Relaxed structures from a DFT study of the gas-phase protolysis Ir(EtCp)(chd) + N2H4 → Ir(NH2NH)(chd) + EtCpH; EtCpH: 1-ethylcyclopentadiene, chd: 1,3-cyclohexadiene

They can include metastable forms and fragments. Learned potentials proposed many of the starting structures.

A free molecule (6 C, 11 H, 1 Ir and 2 N atoms, singlet), relaxed in ωB97X-D3(BJ):
20
pbc="F F F"
Ir -0.946 -0.292 0.351
C -0.59 1.611 -0.526
H -1.267 2.453 -0.373
C -0.837 0.613 -1.528
H -1.739 0.658 -2.145
C 0.038 -0.521 -1.511
H -0.235 -1.349 -2.175
C 1.532 -0.313 -1.298
H 1.999 -1.284 -1.07
H 1.992 0.04 -2.239
C 1.783 0.69 -0.154
H 2.309 0.198 0.681
H 2.432 1.521 -0.483
C 0.467 1.246 0.372
H 0.554 1.855 1.281
N -1.589 -1.915 1.289
H -0.989 -2.686 1.563
N -1.568 -0.874 2.282
H -0.862 -0.947 3.005
H -2.484 -0.704 2.677

The products' complex (13 C, 21 H, 1 Ir and 2 N atoms, singlet), relaxed in ωB97X-D3(BJ):
37
pbc="F F F"
Ir -0.69 -0.15 -0.67
C 4.184 0.509 2.103
H 4.924 1.122 2.64
H 4.475 -0.548 2.213
H 4.253 0.761 1.031
C 2.776 0.75 2.64
H 2.519 1.822 2.564
H 2.747 0.53 3.724
C 1.696 -0.054 1.969
C 0.24 0.082 2.366
H 0.094 -0.263 3.406
C -0.487 -0.83 1.392
H -1.417 -1.309 1.707
C 0.486 -1.494 0.588
H 0.392 -2.516 0.213
C 1.817 -0.961 0.976
H 2.752 -1.262 0.496
C -1.67 -1.814 -1.517
H -1.439 -2.837 -1.206
C -0.904 -1.148 -2.526
H -0.084 -1.64 -3.054
C -1.274 0.251 -2.674
H -0.61 0.844 -3.319
C -2.75 0.625 -2.775
H -3.142 0.358 -3.773
H -2.847 1.72 -2.691
C -3.55 -0.072 -1.659
H -4.001 0.672 -0.984
H -4.385 -0.661 -2.079
C -2.637 -0.978 -0.842
H -3.103 -1.421 0.045
N 0.712 1.37 -0.606
H 1.476 1.292 0.06
H 0.982 1.852 -1.456
N -0.494 1.821 0.027
H -0.102 1.13 2.313
H -0.938 2.448 -0.641
